Relaxed structures from a DFT study of gaseous CFBr; name: bromofluoromethylene

They can include metastable forms and fragments. An ion may have rearranged or come apart. Learned potentials proposed many of the starting structures.

The neutral form of CFBr (1 Br, 1 C and 1 F atoms, singlet), relaxed in ωB97X-D3(BJ):
3
pbc="F F F"
C -0.566 0.339 -0.04
F 0.181 0.518 -1.078
Br 0.384 -0.857 1.118

The cation of CFBr (1 Br, 1 C and 1 F atoms, charge +1, doublet), relaxed in ωB97X-D3(BJ):
3
pbc="F F F"
C -0.395 0.217 -0.026
F 0.016 0.622 -1.111
Br 0.379 -0.839 1.137

The anion of CFBr (1 Br, 1 C and 1 F atoms, charge -1, doublet), relaxed in ωB97X-D3(BJ):
3
pbc="F F F"
C -0.602 0.489 -0.128
F 0.303 0.468 -1.162
Br 0.299 -0.957 1.29
